Relaxed point defects in CaIn2Se4 (Fddd)

Each is one defect in a periodic cell, named by the atoms that it adds and removes. Nearby atoms may have rearranged, and its site needn't be the most stable one. Unless it was free, the lattice is the bulk crystal's, which may come from another functional.

Ca in place of one Se atom (Ca9In16Se31, charge +3, atomic moments summing to 0.5 μB), relaxed in r2SCAN:
56
Lattice="-6.7696 10.694 0 -6.7696 -10.694 0 -6.7696 0 10.8828" pbc="T T T"
Se -3.757 3.418 0.002
Se -6.808 -8.709 0.051
Se -9.951 -3.297 0.08
Se -6.914 -1.938 0.082
Se -6.709 8.677 0.078
In -8.489 0.192 0.235
In -8.499 -5.485 0.27
In -1.142 -0.017 1.28
In -9.073 5.408 1.318
Se -6.58 5.124 1.882
Se -6.628 -5.431 2.009
Se -3.609 -0.076 2.028
Se -10.357 0.108 2.013
Ca -11.778 -2.484 2.828
Ca -5.222 -2.738 2.941
Ca -11.935 2.627 2.88
Ca -4.792 2.709 2.998
Se -10.436 -5.234 3.448
Se -6.529 0.048 3.427
Se -13.342 0.026 3.541
Se -10.422 5.322 3.494
In -8.967 0.059 4.247
In -8.01 -5.317 4.251
In -8.506 5.345 5.224
In -15.192 -0.105 5.283
Se -10.18 -8.819 5.356
Se -13.625 -3.339 5.413
Se -10.181 -1.94 5.427
Se -13.623 3.367 5.443
Se -6.749 3.414 5.423
Se -6.77 -3.374 5.491
Se -10.15 2.013 5.505
Se -10.178 8.698 5.531
In -11.892 -5.258 5.652
In -5.156 -0.064 5.683
In -11.407 0.025 6.63
In -12.297 5.292 6.59
Se -10.018 -5.266 7.374
Se -6.953 -0.015 7.471
Se -13.807 0.145 7.542
Se -9.898 5.31 7.46
Ca -15.625 2.721 7.694
Ca -8.475 -2.628 8.029
Ca -8.4 2.611 8.055
Ca -15.261 -2.644 8.186
Se -9.944 -0.046 8.845
Se -13.826 -5.454 8.944
Se -16.707 0.046 8.904
Se -13.698 5.332 8.859
In -11.354 -5.453 9.613
In -19.126 0.006 9.735
In -11.839 5.778 10.604
In -11.4 -0.891 10.693
Ca -13.54 3.103 10.681
Se -10.161 -3.414 10.75
Se -16.615 3.332 10.768

Ca in place of one Se atom (Ca9In16Se31, charge -1, atomic moments summing to 0.6 μB), loosely relaxed in r2SCAN:
56
Lattice="-6.7696 10.694 0 -6.7696 -10.694 0 -6.7696 0 10.8828" pbc="T T T"
Se -6.767 -8.775 0.093
Se -6.812 -1.947 0.055
Se -6.526 1.98 0.076
Se -6.574 8.644 0.132
In -8.36 0.137 0.224
Se -3.245 3.296 0.157
In -5.331 5.341 0.167
In -8.442 -5.346 0.332
In -8.639 5.244 0.424
In -1.095 -0.1 1.275
Se -3.534 -0.269 2.01
Se -10.162 0.391 2.028
Se -6.643 -5.365 2.125
Ca -11.3 -2.259 2.451
Ca -4.716 2.412 2.626
Ca -5.03 -2.924 2.781
Ca -11.883 2.848 2.898
Ca -7.141 5.53 2.979
Se -10.965 -5.193 3.167
Se -10.093 5.302 3.342
Se -6.416 -0.061 3.498
Se -13.257 0.015 3.513
In -8.827 0.156 4.308
In -8.265 -5.291 4.393
Se -6.849 3.425 5.118
In -15.159 -0.069 5.235
Se -10.1 -1.915 5.335
Se -10.127 -8.764 5.391
Se -13.835 -3.459 5.438
Se -6.645 -3.279 5.45
Se -10.125 2.035 5.535
Se -13.517 3.31 5.456
Se -10.126 8.711 5.544
In -11.956 -5.28 5.613
In -8.821 5.185 5.558
In -5.076 -0.042 5.752
In -11.363 0.004 6.602
In -12.482 5.342 6.634
Se -10.025 -5.263 7.226
Se -13.762 -0.02 7.464
Se -6.89 0.05 7.545
Se -10.138 5.247 7.7
Ca -8.463 -2.707 8.026
Ca -15.32 2.806 7.994
Ca -15.28 -2.699 8.306
Ca -8.579 2.561 8.552
Se -9.95 -0.075 8.842
Se -13.899 5.39 8.822
Se -13.896 -5.427 8.876
Se -16.586 0 8.914
In -11.426 -5.329 9.518
In -18.998 0.023 9.775
Se -17.069 3.278 10.482
Se -10.307 -3.34 10.665
In -11.735 -0.16 10.663
Se -16.77 -3.318 10.864

Ca in place of one Se atom (Ca9In16Se31, charge -3, atomic moments summing to 0.6 μB), loosely relaxed in r2SCAN:
56
Lattice="-6.7696 10.694 0 -6.7696 -10.694 0 -6.7696 0 10.8828" pbc="T T T"
Se -3.376 -3.495 0.02
Se -3.414 3.351 0.082
In -8.537 -5.358 0.28
In -8.338 0.092 0.345
Se -9.598 -3.062 0.728
In -1.244 0.013 1.125
In -8.855 5.282 1.119
Se -6.367 5.333 1.792
Se -6.577 -5.531 1.965
Se -3.613 -0.073 2.072
Se -10.45 0.043 2.074
Ca -5.077 -2.78 2.42
Ca -11.763 -2.658 2.828
Ca -11.926 2.556 2.936
Ca -4.797 2.628 2.909
Se -10.327 5.172 3.338
Se -13.391 -0.078 3.425
Se -6.589 -0.006 3.411
Se -10.494 -5.361 3.567
In -8.012 -5.327 4.153
In -9.036 -0.01 4.252
In -15.274 -0.147 5.146
In -8.562 5.267 5.193
Se -6.773 -3.371 5.312
Se -13.683 3.283 5.297
Se -10.261 -8.859 5.411
Se -13.67 -3.41 5.389
Se -6.821 3.323 5.42
Se -10.21 8.621 5.437
Se -10.203 -2.009 5.513
Se -10.202 1.954 5.545
In -5.195 -0.176 5.658
In -11.979 -5.36 5.779
In -12.4 5.275 6.495
In -11.347 -0.036 6.797
Se -7.026 -0.083 7.429
Se -13.845 0.083 7.418
Se -9.992 5.314 7.395
Se -10.233 -5.363 7.559
Ca -15.589 2.753 7.779
Ca -8.655 -2.827 8.243
Ca -8.545 2.62 8.333
Ca -15.046 -2.616 8.462
Se -13.967 5.12 8.565
Se -14.021 -5.347 8.882
Se -16.673 -0.091 8.892
Se -9.94 -0.072 8.983
In -19.09 -0.075 9.624
In -11.556 -5.909 10.072
In -11.688 6.511 10.127
Ca -13.052 3.432 10.56
Se -13.213 -1.919 10.732
In -11.947 0.461 10.734
Se -15.895 2.913 10.848
Se -13.567 8.657 10.799
Se -13.4 -8.739 10.863

Ca in place of one In atom (Ca9In15Se32, charge -1), relaxed in r2SCAN:
56
Lattice="-6.7696 10.694 0 -6.7696 -10.694 0 -6.7696 0 10.8828" pbc="T T T"
Se -3.46 -3.389 -0.001
Se -6.727 1.971 0.003
Se -3.45 3.405 0.01
In -8.453 0.01 0.134
Se -6.945 -8.597 0.15
Se -6.93 8.584 0.212
In -8.474 -5.366 0.253
In -1.23 0.005 1.211
In -8.96 5.35 1.165
Se -10.346 0.033 1.89
Se -6.629 -5.288 2.028
Se -3.674 -0.03 1.965
Se -6.535 5.295 1.99
Ca -11.948 2.693 2.64
Ca -5.072 -2.706 2.723
Ca -11.959 -2.619 2.683
Ca -5.068 2.64 2.721
Se -10.338 5.319 3.417
Se -10.428 -5.322 3.459
Se -13.36 0.046 3.459
Se -6.49 -0.035 3.481
In -8.941 -0.004 4.169
In -8.002 -5.31 4.278
In -15.207 0.019 5.223
In -8.493 5.299 5.192
Se -10.145 -1.999 5.319
Se -10.183 -8.739 5.438
Se -13.584 -3.4 5.431
Se -10.091 1.996 5.352
Se -13.573 3.378 5.436
Se -10.133 8.739 5.443
Se -6.743 -3.348 5.457
Se -6.737 3.374 5.452
In -11.834 -5.331 5.684
In -5.121 -0.018 5.773
In -11.289 0.001 6.517
In -12.324 5.344 6.619
Se -13.668 0.034 7.367
Se -9.896 5.28 7.415
Se -9.989 -5.287 7.45
Se -6.895 -0.045 7.576
Ca -15.197 -2.632 8.129
Ca -15.204 2.698 8.132
Ca -8.37 2.541 8.227
Ca -8.384 -2.62 8.264
Se -16.475 0.033 8.755
Se -9.974 -0.034 8.827
Se -13.829 -5.387 8.907
Se -13.728 5.38 8.859
In -11.392 -5.367 9.68
Ca -18.906 -0.024 10.036
In -11.819 -0.009 10.596
In -11.903 5.365 10.642
Se -16.946 -3.376 10.854
Se -13.531 -1.972 10.867
Se -16.927 3.349 10.851

In in place of one Se atom (Ca8In17Se31, charge +1), loosely relaxed in r2SCAN:
56
Lattice="-6.7696 10.694 0 -6.7696 -10.694 0 -6.7696 0 10.8828" pbc="T T T"
Se -6.857 -8.766 0.046
In -5.138 5.35 0.02
Se -6.857 -1.92 0.061
Se -6.611 2.015 0.105
Se -6.638 8.648 0.107
In -8.431 -5.346 0.152
In -8.418 0.156 0.311
In -1.138 -0.109 1.275
In -9.256 5.349 1.262
Se -6.643 -5.379 1.955
Se -3.575 -0.227 2.01
Se -10.205 0.257 2.113
In -6.751 5.351 2.352
Ca -11.451 -2.352 2.593
Ca -4.633 2.433 2.641
Ca -11.952 2.716 2.628
Ca -5.218 -2.781 2.65
Se -10.261 -5.313 3.316
Se -6.427 -0.09 3.527
Se -13.29 0.09 3.494
Se -10.703 5.317 3.533
In -7.905 -5.351 4.298
In -8.831 0.077 4.38
Se -13.579 -3.531 4.567
Se -6.782 3.55 4.558
In -8.731 5.352 5.125
In -15.147 -0.002 5.252
In -11.791 -5.323 5.422
Se -10.139 -1.951 5.422
Se -10.141 -8.755 5.451
Se -6.756 -3.361 5.522
Se -13.554 3.355 5.538
Se -10.026 2.025 5.612
Se -10.03 8.699 5.566
In -5.026 -0.074 5.746
In -11.322 0.014 6.667
In -12.367 5.345 6.747
Se -10.078 -5.316 7.314
Se -9.883 5.335 7.436
Se -13.749 -0.025 7.474
Se -6.891 0.013 7.5
Ca -8.467 -2.725 8.147
Ca -15.256 2.79 8.148
Ca -15.409 -2.583 8.351
Ca -8.621 2.534 8.382
Se -13.832 -5.373 8.747
Se -9.956 -0.119 8.924
Se -16.638 0.112 8.988
Se -13.732 5.371 9.004
In -11.429 -5.345 9.588
In -19.081 0.006 9.754
In -11.805 -0.074 10.677
Se -16.887 -3.367 10.834
Se -10.331 -3.358 10.813
Se -17.061 3.359 10.795
Se -10.129 3.373 10.846

In in place of one Se atom (Ca8In17Se31, charge +3), relaxed in r2SCAN:
56
Lattice="-6.7696 10.694 0 -6.7696 -10.694 0 -6.7696 0 10.8828" pbc="T T T"
Se -10.004 -3.341 0.006
In -7.075 2.741 0.001
Se -3.424 3.425 0.05
Se -6.714 8.691 0.023
In -8.918 -0.635 0.211
In -8.356 -5.402 0.255
In -1.136 0.009 1.209
In -9.069 5.425 1.266
Se -6.578 5.031 1.855
Se -6.558 -5.31 2.047
Se -3.594 -0.001 2.017
Se -10.374 0.1 2.092
Ca -11.915 2.73 2.821
Ca -5.079 -2.724 2.895
Ca -11.81 -2.483 2.882
Ca -4.79 2.72 2.953
Se -6.509 0.025 3.386
Se -10.418 -5.215 3.455
Se -13.356 0.078 3.481
Se -10.362 5.335 3.496
In -7.987 -5.259 4.264
In -8.897 0.049 4.308
In -15.195 -0.028 5.229
In -8.459 5.295 5.203
Se -10.191 -8.771 5.416
Se -13.59 -3.356 5.363
Se -10.137 2.032 5.445
Se -13.606 3.379 5.396
Se -10.15 8.73 5.441
Se -10.158 -1.933 5.458
Se -6.691 3.402 5.465
Se -6.737 -3.363 5.56
In -5.146 -0.049 5.648
In -11.835 -5.265 5.679
In -11.404 0.062 6.586
In -12.31 5.267 6.632
Se -9.948 -5.249 7.405
Se -6.989 0.007 7.405
Se -9.88 5.314 7.432
Se -13.805 0.085 7.481
Ca -15.46 2.742 7.758
Ca -15.207 -2.705 7.989
Ca -8.464 -2.622 8.109
Ca -8.41 2.672 8.137
Se -9.945 0.04 8.816
Se -13.759 -5.365 8.898
Se -16.716 0.052 8.852
Se -13.676 5.152 8.931
In -11.312 -5.349 9.627
In -19.17 0.02 9.65
In -11.773 5.478 10.624
In -11.546 -0.412 10.669
Se -16.796 3.347 10.848
Se -13.548 -8.682 10.878
Se -10.2 -3.326 10.856
Se -13.537 -1.968 10.868

In in place of one Se atom (Ca8In17Se31, charge +5), loosely relaxed in r2SCAN:
56
Lattice="-6.7696 10.694 0 -6.7696 -10.694 0 -6.7696 0 10.8828" pbc="T T T"
In -5.121 0.075 0.015
Se -3.314 3.399 0.021
Se -6.869 -1.837 0.137
Se -6.86 -8.764 0.154
In -8.382 -5.307 0.173
Se -6.73 2.12 0.238
Se -6.624 8.706 0.218
In -8.49 0.192 0.303
In -1.523 -0.133 0.797
In -9.101 5.402 1.151
Se -6.576 -5.237 1.941
Se -10.421 0.145 2.101
Se -6.641 5.172 2.074
Se -3.611 -0.085 2.203
Ca -11.782 2.981 2.247
Ca -11.293 -2.75 2.379
Ca -5.158 -2.717 2.802
Ca -5.018 2.534 2.897
Se -10.283 -5.466 3.3
Se -10.432 5.286 3.403
Se -6.519 -0.084 3.635
Se -6.836 6.798 3.9
In -7.902 -5.381 4.219
In -12.456 0.131 4.219
In -8.956 -0.021 4.356
In -8.62 4.961 5.131
Se -10.646 -1.915 5.292
In -15.189 0.046 5.286
In -11.748 -5.405 5.442
Se -13.578 3.315 5.449
Se -10.182 -8.762 5.537
Se -6.798 -3.375 5.47
Se -10.428 1.845 5.467
Se -6.688 3.312 5.531
Se -9.985 8.68 5.524
In -5.047 -0.125 5.845
In -12.352 5.321 6.619
In -11.261 -0.071 7.09
Se -10.013 -5.089 7.291
Se -9.883 5.314 7.364
Se -13.773 -0.047 7.544
Se -6.936 -0.065 7.582
Ca -15.345 2.849 8.04
Ca -15.416 -2.573 8.306
Ca -8.249 -2.718 8.405
Ca -8.335 2.714 8.371
Se -13.801 -5.215 8.793
Se -13.741 5.338 8.911
Se -16.662 0.149 8.986
Se -9.88 0.048 9.215
In -11.364 -5.163 9.536
In -19.06 0.03 9.81
In -11.775 5.273 10.489
Se -16.927 -3.387 10.723
Se -16.953 3.469 10.68
Se -10.162 -3.262 10.868

In in place of one Se atom (Ca8In17Se31, charge -1), relaxed in r2SCAN:
56
Lattice="-6.7696 10.694 0 -6.7696 -10.694 0 -6.7696 0 10.8828" pbc="T T T"
Se -6.811 -8.822 0.033
Se -6.845 -1.988 0.03
Se -3.32 3.253 0.027
In -5.307 5.158 0.135
In -8.513 -5.388 0.219
In -8.424 0.08 0.227
In -1.144 -0.164 1.215
In -8.999 5.221 1.152
Se -6.656 -5.396 1.973
Se -3.588 -0.197 1.977
Se -10.189 0.269 2.058
In -6.725 6.121 2.426
Ca -5.115 -2.828 2.642
Ca -11.319 -2.386 2.576
Ca -4.808 2.539 2.575
Ca -11.919 2.733 2.692
Se -10.353 -5.207 3.401
Se -13.292 -0.007 3.444
Se -6.441 -0.048 3.457
Se -10.564 5.332 3.496
In -7.959 -5.334 4.281
In -8.829 0.117 4.34
Se -6.782 3.732 4.565
In -15.149 -0.049 5.214
In -8.658 5.532 5.188
Se -10.111 -8.741 5.356
Se -10.114 -1.922 5.39
Se -13.568 3.337 5.431
Se -6.742 -3.363 5.484
Se -10.118 8.724 5.518
In -11.88 -5.193 5.561
Se -10.057 2.04 5.556
In -5.044 0.005 5.675
Se -13.664 -3.314 5.812
In -11.344 0.029 6.615
In -12.361 5.304 6.67
Se -10.06 -5.357 7.349
Se -13.763 0.088 7.445
Se -6.908 0.078 7.425
Se -9.926 5.237 7.45
Ca -15.256 2.791 8.114
Ca -8.455 -2.804 8.183
Ca -15.29 -2.736 8.301
Ca -8.624 2.535 8.42
Se -13.856 -5.515 8.868
Se -9.955 -0.155 8.861
Se -16.632 0.022 8.909
Se -13.733 5.301 8.886
In -11.422 -5.399 9.622
In -19.078 -0.024 9.672
In -11.792 -0.15 10.632
Se -16.923 -3.433 10.789
Se -10.314 -3.416 10.815
Se -17.047 3.283 10.768
Se -13.455 8.62 10.832
Se -13.385 1.933 10.878

In in place of one Se atom (Ca8In17Se31, charge -3), loosely relaxed in r2SCAN:
56
Lattice="-6.7696 10.694 0 -6.7696 -10.694 0 -6.7696 0 10.8828" pbc="T T T"
Se -6.826 -1.896 0.017
In -5.253 5.349 0.007
Se -6.687 2.024 0.102
In -8.553 -5.364 0.164
In -8.512 0.109 0.225
Se -6.907 8.177 0.85
In -9.176 5.203 1.06
In -1.106 -0.183 1.329
Se -6.709 -5.414 1.919
Se -3.601 -0.117 1.983
Se -10.119 0.222 2.2
In -6.835 5.82 2.304
Ca -5.143 -2.818 2.549
Ca -11.942 2.676 2.475
Ca -4.878 2.557 2.713
Ca -11.508 -2.318 2.826
Se -10.48 -5.251 3.445
Se -6.398 -0.028 3.391
Se -10.618 5.304 3.456
Se -13.266 0.156 3.578
In -8.018 -5.349 4.233
In -8.657 0.156 4.605
In -8.342 5.525 4.826
Se -6.74 -3.355 5.34
In -15.145 0.059 5.301
Se -10.138 -8.709 5.419
Se -10.066 -1.939 5.439
Se -13.59 3.394 5.438
Se -6.697 3.408 5.364
Se -10.152 2.087 5.532
Se -10.058 8.773 5.509
In -11.861 -5.286 5.709
In -5.061 -0.005 5.665
Se -13.439 -3.232 5.795
In -12.209 5.36 6.494
In -11.341 0.035 6.588
Se -7.166 0.003 7.127
Se -9.766 5.375 7.191
Se -9.95 -5.343 7.4
Se -13.713 0.128 7.497
Ca -8.444 -2.733 7.978
Ca -15.271 -2.613 8.215
Ca -8.494 2.582 8.177
Ca -15.171 2.813 8.208
Se -13.894 -5.449 8.845
Se -13.589 5.438 8.766
Se -9.952 -0.07 8.873
Se -16.552 0.172 8.867
In -11.472 -5.364 9.577
In -12.361 9.9 9.555
In -11.804 -0.007 10.639
Se -10.377 -3.377 10.748
Se -17.186 3.257 10.693
Se -13.536 -9.081 10.806
Se -16.906 -3.337 10.794
Se -10.185 3.348 10.825

In in place of one Se atom (Ca8In17Se31, charge +2, atomic moments summing to 0.6 μB), relaxed in r2SCAN:
56
Lattice="-6.7696 10.694 0 -6.7696 -10.694 0 -6.7696 0 10.8828" pbc="T T T"
Se -3.389 -3.352 0.019
Se -6.749 8.627 0.001
Se -10.14 -3.34 0.055
Se -3.26 3.385 0.129
In -8.613 0.001 0.173
In -8.371 -5.266 0.297
In -1.159 -0.033 1.169
In -9.096 5.324 1.239
Se -6.627 4.647 1.779
Se -3.58 -0.024 1.991
Se -10.353 0.105 2.028
Se -6.563 -5.232 2.079
Ca -5.045 -2.641 2.62
Ca -11.712 -2.463 2.81
Ca -11.901 2.699 2.791
Ca -4.703 2.634 2.969
Se -13.343 0.042 3.428
Se -6.507 0.018 3.409
Se -10.439 -5.231 3.474
Se -10.356 5.329 3.493
In -7.999 -5.223 4.297
In -8.925 0.074 4.261
In -15.195 -0.064 5.17
In -8.467 5.272 5.228
Se -13.6 -3.373 5.338
Se -13.655 3.348 5.348
Se -10.204 -8.819 5.429
Se -10.162 -1.909 5.445
Se -10.139 2.05 5.432
Se -10.14 8.691 5.406
Se -6.684 3.396 5.526
In -11.84 -5.261 5.707
Se -6.764 -3.412 5.713
In -5.148 -0.12 5.671
In -11.365 0.088 6.63
In -12.323 5.166 6.641
Se -9.956 -5.242 7.441
Se -6.988 -0.013 7.429
Se -13.809 0.098 7.425
Se -9.899 5.303 7.459
Ca -15.534 2.683 7.765
Ca -15.207 -2.64 8.063
Ca -8.555 -2.561 8.142
Ca -8.411 2.647 8.195
Se -16.728 -0.014 8.822
Se -13.797 -5.295 8.927
Se -9.971 0.063 8.867
Se -13.611 4.793 8.994
In -11.35 -5.319 9.655
In -19.143 -0.052 9.666
In -11.783 0.284 10.671
In -11.701 5.338 10.656
Se -13.492 -1.738 10.828
Se -16.915 3.32 10.808
Se -13.52 -8.734 10.867
In -13.79 2.569 10.853

In in place of one Se atom (Ca8In17Se31, charge +4, atomic moments summing to 0.6 μB), relaxed in r2SCAN:
56
Lattice="-6.7696 10.694 0 -6.7696 -10.694 0 -6.7696 0 10.8828" pbc="T T T"
Se -6.784 -8.722 0.133
Se -6.869 -1.927 0.136
Se -6.783 2.01 0.13
In -8.414 -5.345 0.177
Se -6.709 8.742 0.186
In -8.524 0.072 0.299
In -1.538 -0.008 0.753
In -8.969 5.41 1.13
Se -6.585 -5.288 1.934
Se -6.516 5.228 1.897
Se -10.465 0.052 2.089
Se -3.624 -0.044 2.167
Ca -11.551 -2.946 2.384
Ca -11.724 2.969 2.367
Ca -5.143 -2.742 2.776
Ca -5.097 2.619 2.83
Se -10.341 -5.451 3.385
Se -10.338 5.35 3.374
Se -6.511 -0.044 3.573
In -7.925 -5.391 4.2
In -12.48 -0.057 4.183
In -8.939 0.014 4.31
Se -13.551 -3.503 4.755
In -8.514 5.215 5.13
Se -10.512 -1.876 5.329
In -15.219 0.032 5.322
Se -6.785 -3.383 5.409
Se -10.365 1.904 5.434
Se -13.56 3.302 5.398
Se -10.17 -8.741 5.525
Se -6.715 3.378 5.482
Se -10.066 8.712 5.53
In -11.79 -5.315 5.573
In -5.083 -0.058 5.804
In -12.326 5.316 6.556
In -11.241 0.021 7.029
Se -9.881 5.308 7.348
Se -9.975 -5.168 7.354
Se -13.753 -0.059 7.533
Se -6.956 -0.046 7.559
Ca -15.307 2.817 8.08
Ca -8.327 2.732 8.232
Ca -15.427 -2.653 8.269
Ca -8.318 -2.735 8.414
Se -13.787 -5.249 8.819
Se -13.709 5.328 8.821
Se -16.667 0.091 8.967
Se -9.894 0.008 9.187
In -11.352 -5.228 9.59
In -19.069 0.017 9.785
In -11.834 5.215 10.516
Se -16.957 -3.432 10.741
Se -16.907 3.444 10.747
Se -10.164 -3.292 10.868
In -11.908 -0.001 10.861
Se -10.088 3.355 10.867

In in place of one Se atom (Ca8In17Se31, charge -4, atomic moments summing to 0.6 μB), relaxed in r2SCAN:
56
Lattice="-6.7696 10.694 0 -6.7696 -10.694 0 -6.7696 0 10.8828" pbc="T T T"
Se -6.818 -1.906 0.006
In -8.575 -5.361 0.146
Se -6.674 2.011 0.09
In -8.506 0.097 0.232
Se -6.861 8.193 0.863
In -9.173 5.204 1.14
In -1.104 -0.174 1.315
Se -6.778 -5.442 1.932
Se -3.594 -0.121 1.987
Se -10.096 0.244 2.221
Ca -11.96 2.697 2.435
In -6.797 5.844 2.36
Ca -5.209 -2.886 2.529
Ca -4.9 2.572 2.726
Ca -11.535 -2.274 2.9
Se -10.652 -5.194 3.404
Se -6.378 -0.026 3.386
Se -10.709 5.254 3.431
Se -13.265 0.191 3.571
In -8.13 -5.397 4.302
In -8.622 0.192 4.633
In -8.389 5.614 4.83
Se -6.714 -3.336 5.315
In -15.129 0.08 5.306
Se -6.718 3.391 5.342
Se -10.145 -8.713 5.41
Se -10.009 -1.931 5.424
Se -13.53 3.351 5.483
Se -10.015 8.765 5.483
Se -10.169 2.081 5.559
In -11.915 -5.292 5.728
In -5.048 -0.043 5.659
Se -13.34 -3.156 5.888
In -12.209 5.373 6.454
In -11.351 0 6.585
Se -7.137 0.002 7.152
Se -9.774 5.394 7.204
Se -9.961 -5.348 7.389
Se -13.719 0.136 7.516
Ca -8.41 -2.749 7.892
Ca -15.256 -2.619 8.198
Ca -8.514 2.594 8.157
Ca -15.14 2.834 8.174
Se -13.61 5.459 8.729
Se -13.873 -5.45 8.828
Se -9.937 -0.098 8.865
Se -16.552 0.17 8.875
In -11.454 -5.363 9.594
In -12.334 9.854 9.556
In -11.784 -0.019 10.638
Se -17.149 3.258 10.696
Se -13.482 -9.116 10.772
Se -10.361 -3.383 10.783
Se -16.911 -3.324 10.756
Se -10.165 3.313 10.79
In -12.049 5.325 10.876

In in place of one Ca atom (Ca7In17Se32, charge +1), relaxed in r2SCAN:
56
Lattice="-6.7696 10.694 0 -6.7696 -10.694 0 -6.7696 0 10.8828" pbc="T T T"
Se -6.841 -8.772 0.089
Se -6.771 -2.001 0.063
Se -6.721 8.642 0.113
In -8.43 -5.391 0.157
Se -6.749 1.901 0.182
In -8.517 -0.111 0.3
In -8.999 5.311 1.051
In -1.215 -0.092 1.297
Se -6.574 -5.382 1.912
Se -6.537 5.281 1.857
Se -3.622 -0.151 2.125
Se -10.308 0.075 2.102
Ca -5.008 -2.814 2.685
Ca -11.985 2.673 2.72
In -6.341 2.674 2.724
Ca -11.777 -2.534 2.753
Se -10.39 -5.195 3.315
Se -10.307 5.271 3.34
Se -13.346 0.036 3.53
Se -6.536 0.066 3.588
In -7.983 -5.256 4.143
In -8.999 0.037 4.391
In -8.517 5.451 5.144
Se -6.722 -3.294 5.329
In -15.204 0.054 5.284
Se -6.744 3.446 5.267
Se -13.547 -3.344 5.374
Se -13.606 3.425 5.352
Se -10.149 -8.69 5.531
In -11.756 -5.245 5.506
Se -10.186 -1.961 5.533
Se -10.12 8.756 5.527
Se -10.166 2.021 5.571
In -5.034 0.043 5.831
In -12.349 5.378 6.531
In -11.387 0.021 6.735
Se -9.914 5.329 7.344
Se -9.996 -5.28 7.353
Se -6.944 -0.011 7.53
Se -13.808 0.082 7.538
Ca -15.384 2.778 7.998
Ca -15.279 -2.672 8.158
Ca -8.461 -2.673 8.164
Ca -8.615 2.571 8.327
Se -13.807 -5.425 8.785
Se -13.714 5.359 8.794
Se -9.994 -0.065 8.97
Se -16.683 0.018 8.982
In -11.387 -5.368 9.59
In -19.119 -0.03 9.794
In -11.806 5.297 10.495
Se -16.896 -3.412 10.795
Se -10.186 -3.384 10.791
In -11.755 -0.095 10.815
Se -16.935 3.325 10.755
Se -10.14 3.349 10.798
